Relaxed structures from a DFT study of Mg on Ni's site in NiSi (Pnma)

They can include metastable forms and reference structures, such as a clean host or a free molecule. Learned potentials proposed many of the starting structures, and made any amorphous part.

A periodic cell (MgNi47Si48), relaxed in PBEsol:
96
Lattice="0 0 -11.022 0 -10.0772 -5.511 -10.1986 0 -5.511" pbc="T T T"
Ni -10.143 -9.243 -21.018
Si -9.294 -9.24 -18.804
Si -9.307 -5.892 -18.826
Ni -7.695 -7.551 -18.257
Ni -5.149 -7.537 -17.566
Si -6.74 -9.221 -17.01
Si -6.733 -5.874 -17.001
Si -8.559 -7.557 -16.063
Si -3.476 -7.552 -16.058
Si -8.552 -4.213 -16.069
Si -8.551 -0.832 -16.068
Ni -10.142 -9.231 -15.506
Ni -5.05 -9.216 -15.512
Ni -10.144 -5.877 -15.507
Ni -5.049 -5.807 -15.485
Ni -10.138 -2.522 -15.511
Ni -7.599 -9.219 -14.816
Ni -2.492 -9.225 -14.819
Ni -7.617 -5.895 -14.8
Ni -2.476 -5.938 -14.785
Ni -7.568 -2.523 -14.848
Si -0.892 -7.574 -14.255
Si -6.003 -7.537 -14.267
Si -6.065 -4.26 -14.137
Si -6.066 -0.785 -14.135
Si -9.307 -9.228 -13.315
Si -4.186 -9.22 -13.331
Si -9.294 -5.88 -13.293
Si -4.18 -5.885 -13.278
Si -9.282 -2.521 -13.319
Si -4.148 -2.52 -13.18
Ni -7.695 -7.569 -12.745
Ni -2.592 -7.56 -12.746
Ni -7.737 -4.201 -12.704
Ni -2.59 -4.216 -12.743
Ni -7.738 -0.842 -12.702
Ni -2.589 -0.826 -12.743
Ni -5.15 -7.583 -12.055
Ni -0.043 -7.554 -12.055
Ni -0.056 -4.203 -12.06
Ni -5.157 -4.216 -12.003
Ni -5.157 -0.825 -12
Si -6.733 -9.246 -11.489
Si -1.602 -9.215 -11.523
Si -6.74 -5.898 -11.499
Si -1.633 -5.883 -11.501
Si -6.75 -2.521 -11.469
Si -1.639 -2.521 -11.505
Si -8.558 -7.563 -10.551
Si -3.477 -7.569 -10.547
Si -8.574 -4.199 -10.509
Si -3.453 -4.207 -10.529
Si -8.575 -0.844 -10.508
Si -3.452 -0.836 -10.529
Ni -5.05 -9.316 -9.972
Ni -10.141 -5.888 -9.995
Ni -5.05 -5.904 -10.002
Ni -10.166 -2.521 -9.988
Ni -5.048 -2.521 -9.98
Ni -7.616 -9.227 -9.289
Ni -2.476 -9.182 -9.274
Ni -7.599 -5.901 -9.305
Ni -2.492 -5.896 -9.308
Ni -7.6 -2.521 -9.275
Ni -2.495 -2.521 -9.3
Si -6.003 -7.584 -8.757
Si -6.005 -4.222 -8.766
Si -0.9 -4.201 -8.762
Si -6.005 -0.821 -8.766
Si -0.9 -0.842 -8.763
Si -0.892 -7.546 -8.744
Si -4.18 -9.235 -7.767
Si -4.186 -5.9 -7.821
Si -9.299 -2.521 -7.788
Si -4.185 -2.521 -7.791
Ni -7.722 -4.263 -7.278
Ni -2.583 -4.215 -7.267
Ni -7.722 -0.779 -7.278
Ni -2.583 -0.827 -7.267
Ni -2.591 -7.56 -7.235
Ni -5.13 -4.23 -6.584
Ni -5.131 -0.814 -6.583
Ni -0.043 -7.565 -6.544
Ni -0.044 -4.191 -6.544
Ni -0.044 -0.852 -6.544
Si -6.881 -2.522 -6.169
Si -1.632 -9.237 -5.989
Si -1.602 -5.905 -6.012
Si -1.647 -2.521 -6.009
Si -3.322 -4.348 -5.093
Si -3.323 -0.695 -5.094
Mg -4.976 -2.521 -4.636
Ni -2.531 -2.521 -3.824
Si -0.921 -4.204 -3.243
Si -0.921 -0.839 -3.243
Ni -0.056 -0.84 -1.037
